Relaxed structures from a DFT study of the aqueous cleavage of the Ge-Si bond of GeH(GeH3)(SiH3)-SiH3 (a cluster model of SiGe) by OH⁻; 3 further explicit waters

They can include metastable forms and fragments. Learned potentials proposed many of the starting structures.

The reactants' complex (2 Ge, 17 H, 4 O and 2 Si atoms, charge -1, singlet), relaxed in B3LYP-D4 in a continuum of water:
25
pbc="F F F"
Si 0.681 -0.189 -2.239
Ge 0.694 -1.212 -0.08
Ge 1.989 0.108 1.514
Si 1.666 -3.391 -0.249
O -0.097 3.34 -0.014
O -1.883 0.929 2.42
O -2.935 -0.139 -1.381
O -2.313 1.952 0.051
H -0.087 -1.016 -3.207
H 2.085 -0.095 -2.724
H 0.104 1.176 -2.209
H -0.749 -1.365 0.451
H 2.29 -0.718 2.782
H 3.33 0.535 0.883
H 1.23 1.382 1.945
H 1.679 -4.068 1.075
H 3.069 -3.283 -0.732
H 0.91 -4.244 -1.204
H 0.514 2.831 0.54
H -0.921 0.966 2.525
H -2.056 1.333 1.503
H -2.698 0.68 -0.826
H -2.47 -0.869 -0.945
H -3.07 2.552 0.113
H -0.962 2.807 0.006

The products' complex (2 Ge, 17 H, 4 O and 2 Si atoms, charge -1, singlet), relaxed in B3LYP-D4 in a continuum of water:
25
pbc="F F F"
Si -0.679 2.6 -0.612
Ge 0.3 0.569 -1.452
Ge 2.638 0.338 -0.724
Si 0.027 0.376 2.978
O 0.317 -2.487 0.81
O -0.676 -0.838 -0.962
O -1.039 -2.638 -2.819
O -3.048 -0.263 -0.05
H 0.217 3.756 -0.893
H -0.888 2.535 0.859
H -1.996 2.881 -1.246
H 0.311 0.648 -3.01
H 2.847 -0.92 0.148
H 3.596 0.222 -1.934
H 3.103 1.556 0.108
H -0.069 1.627 3.773
H -1.311 0.041 2.439
H 0.499 -0.721 3.859
H 0.988 0.577 1.871
H -0.044 -1.825 0.134
H -0.88 -1.937 -2.103
H -0.417 -3.349 -2.609
H 1.235 -2.212 0.945
H -2.915 -0.054 0.885
H -2.118 -0.48 -0.396

An intermediate (2 Ge, 17 H, 4 O and 2 Si atoms, charge -1, singlet), relaxed in B3LYP-D4 in a continuum of water:
25
pbc="F F F"
Si 2.204 -1.334 1.543
Ge 0.598 -1.259 -0.234
Ge 1.463 -0.508 -2.384
Si -1.011 -0.297 3.436
O -1.69 2.41 -2.646
O -0.663 0.023 0.195
O -2.761 0.05 -1.529
O 0.197 2.505 -0.543
H 2.551 0.049 1.956
H 1.714 -2.098 2.718
H 3.438 -1.997 1.036
H -0.177 -2.592 -0.374
H 0.305 -0.246 -3.366
H 2.391 -1.586 -2.98
H 2.27 0.794 -2.205
H -1.155 -1.711 3.993
H -2.152 0.337 4.231
H 0.128 0.151 4.348
H -2.123 1.577 -2.355
H -0.089 1.61 -0.223
H -0.85 -0.024 1.196
H -2.661 -0.742 -2.08
H -2.026 -0.011 -0.864
H -0.989 2.54 -1.971
H 1.087 2.359 -0.897
